Relaxed structures from a DFT study of gaseous ReF3; name: rhenium trifluoride

They can include metastable forms and fragments. An ion may have rearranged or come apart. Learned potentials proposed many of the starting structures.

The neutral form of ReF3 (3 F and 1 Re atoms, triplet), relaxed in ωB97X-D3(BJ):
4
pbc="F F F"
Re 0 0 0.001
F -0.419 0.876 -1.543
F -1.23 -0.123 1.342
F 1.649 -0.752 0.2

The cation of ReF3 (3 F and 1 Re atoms, charge +1, quartet), relaxed in ωB97X-D3(BJ):
4
pbc="F F F"
Re -0.001 0 -0.001
F -1.307 0.547 -1.095
F 1.673 -0.163 -0.613
F -0.366 -0.384 1.709

The anion of ReF3 (3 F and 1 Re atoms, charge -1, quartet), relaxed in ωB97X-D3(BJ):
4
pbc="F F F"
Re 0.215 -0.102 0.031
F -0.747 0.857 -1.338
F -1.411 0.159 1.036
F 1.943 -0.914 0.27
